Relaxed structures: LaCoPdP2

Films of LaCoPdP2 with (110) faces were cut to different thicknesses. Each has the bulk's composition, and bare surfaces. Indices refer to the conventional cell of the ordered crystal (Cmme). On the tetragonal axes of the simpler crystal in which Co and Pd aren't told apart, (110) is of the type {100}. The in-plane lattice was held at the bulk's, and all atoms relaxed.

LaCoPdP2 (P4/nmm), relaxed in PBEsol:
{"group": "P4/nmm", "origin": 2, "cell": {"a": 4.104, "c": 9.342}, "sites": [["Co", "2c", 0.25, 0.25, 0.6033], ["La", "2c", 0.25, 0.25, 0.2622], ["P", "2b", 0.25, 0.75, 0.5], ["P", "2c", 0.25, 0.25, 0.8455], ["Pd", "2a", 0.25, 0.75, 0]]}

LaCoPdP2 (P4/nmm), relaxed in r2SCAN+rVV10:
{"group": "P4/nmm", "origin": 2, "cell": {"a": 4.146, "c": 9.369}, "sites": [["Co", "2c", 0.25, 0.25, 0.6016], ["La", "2c", 0.25, 0.25, 0.2612], ["P", "2b", 0.25, 0.75, 0.5], ["P", "2c", 0.25, 0.25, 0.8442], ["Pd", "2a", 0.25, 0.75, 0]]}

The (110) surface of LaCoPdP2 (P4/nmm), 4.1 Å film, relaxed in r2SCAN:
10
Lattice="9.3967 0 0 0 4.1603 0 0 0 15.0521" pbc="T T F"
P 4.861 0.016 6.136
La 2.657 2.096 6.254
Pd 8.951 0.016 6.838
P 7.732 2.096 6.866
Co 5.436 2.096 6.955
Co 3.961 0.016 8.097
P 1.665 0.016 8.186
Pd 0.446 2.096 8.214
La 6.74 0.016 8.798
P 4.535 2.096 8.916

The (110) surface of LaCoPdP2 (P4/nmm), 4.1 Å film, relaxed in PBEsol:
10
Lattice="9.3423 0 0 0 4.1042 0 0 0 15.0521" pbc="T T F"
P 4.837 0.016 6.136
La 2.64 2.068 6.274
Pd 8.908 0.016 6.825
P 7.688 2.068 6.861
Co 5.408 2.068 6.955
Co 3.934 0.016 8.097
P 1.654 0.016 8.191
Pd 0.434 2.068 8.227
La 6.702 0.016 8.778
P 4.505 2.068 8.916

The (110) surface of LaCoPdP2 (P4/nmm), 4.1 Å film, relaxed in r2SCAN+rVV10:
10
Lattice="9.369 0 0 0 4.1459 0 0 0 15.0521" pbc="T T F"
P 4.846 0.016 6.135
La 2.635 2.089 6.26
Pd 8.939 0.016 6.825
P 7.713 2.089 6.849
Co 5.421 2.089 6.956
Co 3.948 0.016 8.096
P 1.656 0.016 8.203
Pd 0.43 2.089 8.227
La 6.734 0.016 8.792
P 4.523 2.089 8.917

The (110) surface of LaCoPdP2 (P4/nmm), 6.2 Å film, relaxed in r2SCAN:
15
Lattice="9.3967 0 0 0 4.1603 0 0 0 17.1041" pbc="T T F"
P 4.737 0.019 6.388
La 2.541 2.1 6.499
P 7.944 2.1 6.456
Co 5.691 2.1 6.64
Pd 9.243 0.019 6.707
P 1.486 0.019 8.552
Co 3.713 0.019 8.552
La 6.922 0.019 8.552
Pd 0.078 2.1 8.552
P 4.643 2.1 8.552
Pd 9.243 0.019 10.397
Co 5.691 2.1 10.464
La 2.541 2.1 10.605
P 7.944 2.1 10.648
P 4.737 0.019 10.716

The (110) surface of LaCoPdP2 (P4/nmm), 6.2 Å film, relaxed in PBEsol:
15
Lattice="9.3423 0 0 0 4.1042 0 0 0 17.1041" pbc="T T F"
P 4.716 0.019 6.422
La 2.52 2.071 6.521
P 7.903 2.071 6.472
Pd 9.189 0.019 6.713
Co 5.671 2.071 6.651
P 1.466 0.019 8.552
Co 3.678 0.019 8.552
La 6.88 0.019 8.552
Pd 0.074 2.071 8.552
P 4.611 2.071 8.552
Pd 9.189 0.019 10.391
Co 5.671 2.071 10.453
La 2.52 2.071 10.583
P 7.903 2.071 10.632
P 4.716 0.019 10.682

The (110) surface of LaCoPdP2 (P4/nmm), 6.2 Å film, relaxed in r2SCAN+rVV10:
15
Lattice="9.369 0 0 0 4.1459 0 0 0 17.1041" pbc="T T F"
P 4.723 0.019 6.388
La 2.524 2.092 6.498
P 7.923 2.092 6.454
Co 5.677 2.092 6.64
Pd 9.22 0.019 6.709
P 1.483 0.019 8.552
Co 3.701 0.019 8.552
La 6.902 0.019 8.552
Pd 0.076 2.092 8.552
P 4.63 2.092 8.552
Pd 9.22 0.019 10.395
Co 5.677 2.092 10.464
La 2.524 2.092 10.606
P 7.923 2.092 10.65
P 4.723 0.019 10.717

The (110) surface of LaCoPdP2 (P4/nmm), 8.2 Å film, relaxed in r2SCAN:
20
Lattice="9.3967 0 0 0 4.1603 0 0 0 19.1562" pbc="T T F"
P 4.776 0.023 6.346
P 7.942 2.103 6.446
La 2.572 2.103 6.501
Co 5.714 2.103 6.628
Pd 9.246 0.023 6.686
P 1.483 0.023 8.517
Co 3.744 0.023 8.513
La 6.945 0.023 8.529
Pd 0.062 2.103 8.538
P 4.699 2.103 8.568
P 4.698 0.023 10.588
Pd 9.335 0.023 10.618
La 2.451 2.103 10.627
Co 5.653 2.103 10.644
P 7.914 2.103 10.639
Co 3.682 0.023 12.528
Pd 0.151 2.103 12.47
P 1.455 0.023 12.71
La 6.825 0.023 12.655
P 4.62 2.103 12.81

The (110) surface of LaCoPdP2 (P4/nmm), 8.2 Å film, relaxed in PBEsol:
20
Lattice="9.3423 0 0 0 4.1042 0 0 0 19.1562" pbc="T T F"
P 4.748 0.022 6.399
La 2.547 2.074 6.539
P 7.902 2.074 6.477
Pd 9.195 0.022 6.713
Co 5.686 2.074 6.652
P 1.461 0.022 8.54
Co 3.7 0.022 8.526
La 6.898 0.022 8.543
Pd 0.05 2.074 8.563
P 4.664 2.074 8.584
P 4.678 0.022 10.572
Pd 9.293 0.022 10.593
La 2.444 2.074 10.613
Co 5.642 2.074 10.631
P 7.881 2.074 10.616
Pd 0.148 2.074 12.443
Co 3.656 0.022 12.504
La 6.795 0.022 12.617
P 1.44 0.022 12.679
P 4.594 2.074 12.757

The (110) surface of LaCoPdP2 (P4/nmm), 8.2 Å film, relaxed in r2SCAN+rVV10:
20
Lattice="9.369 0 0 0 4.1459 0 0 0 19.1562" pbc="T T F"
P 4.76 0.023 6.348
P 7.923 2.095 6.447
La 2.552 2.095 6.502
Co 5.699 2.095 6.629
Pd 9.225 0.023 6.696
P 1.479 0.023 8.524
Co 3.731 0.023 8.515
La 6.924 0.023 8.532
Pd 0.056 2.095 8.55
P 4.684 2.095 8.569
P 4.685 0.023 10.587
Pd 9.313 0.023 10.606
La 2.445 2.095 10.625
Co 5.638 2.095 10.641
P 7.89 2.095 10.632
Co 3.67 0.023 12.527
Pd 0.144 2.095 12.46
P 1.446 0.023 12.71
La 6.817 0.023 12.654
P 4.609 2.095 12.808
